Relaxed structures from a DFT study of gaseous SiH2(SMe); name: dihydrido(methanethiolato)silicon

They can include metastable forms and fragments. An ion may have rearranged or come apart. Learned potentials proposed many of the starting structures.

The neutral form of SiH2(SMe) (1 C, 5 H, 1 S and 1 Si atoms, doublet), relaxed in ωB97X-D3(BJ):
8
pbc="F F F"
Si 1.207 -0.661 -0.991
H 2.47 -0.24 -1.651
H 0.091 -0.737 -1.978
C -0.885 0.276 0.956
S 0.785 0.802 0.473
H -1.267 1.02 1.654
H -1.542 0.233 0.087
H -0.858 -0.694 1.45

The cation of SiH2(SMe) (1 C, 5 H, 1 S and 1 Si atoms, charge +1, singlet), relaxed in ωB97X-D3(BJ):
8
pbc="F F F"
Si 1.121 -0.236 -1.208
H 2.474 -0.263 -1.773
H -0.06 -0.586 -2.008
C -0.866 0.205 1.011
S 0.935 0.297 0.713
H -1.181 1.199 1.325
H -1.411 -0.105 0.122
H -1.011 -0.512 1.817

The anion of SiH2(SMe) (1 C, 5 H, 1 S and 1 Si atoms, charge -1, singlet), relaxed in ωB97X-D3(BJ):
8
pbc="F F F"
Si 1.287 0.532 -1.495
H 1.606 -0.896 -1.02
H -0.074 0.143 -2.098
C -0.651 -0.055 0.963
S 0.487 1.26 0.455
H -1.11 0.199 1.924
H -1.435 -0.182 0.212
H -0.111 -1 1.059

The neutral form of SiH(SMe) (1 C, 4 H, 1 S and 1 Si atoms, singlet), relaxed in ωB97X-D3(BJ):
7
pbc="F F F"
Si 0.6 -0.719 1.767
H -0.355 -0.637 2.945
C 0.022 0.276 -1.068
S -0.819 0.19 0.537
H 0.091 1.319 -1.377
H 1.022 -0.152 -0.998
H -0.561 -0.277 -1.805

The cation of SiH(SMe) (1 C, 4 H, 1 S and 1 Si atoms, charge +1, doublet), relaxed in ωB97X-D3(BJ):
7
pbc="F F F"
Si 0.669 -0.954 1.548
H 0.496 -1.15 3.014
C -0.187 0.417 -1.069
S -0.6 0.361 0.713
H 0.075 1.45 -1.291
H 0.636 -0.25 -1.312
H -1.09 0.126 -1.603

The anion of SiH(SMe) (1 C, 4 H, 1 S and 1 Si atoms, charge -1, doublet), relaxed in ωB97X-D3(BJ):
7
pbc="F F F"
Si 0.608 -1.273 1.453
H 0.275 -0.939 2.916
C -0.157 0.429 -1.008
S -0.414 0.586 0.778
H -0.606 1.287 -1.516
H 0.911 0.397 -1.24
H -0.618 -0.488 -1.383
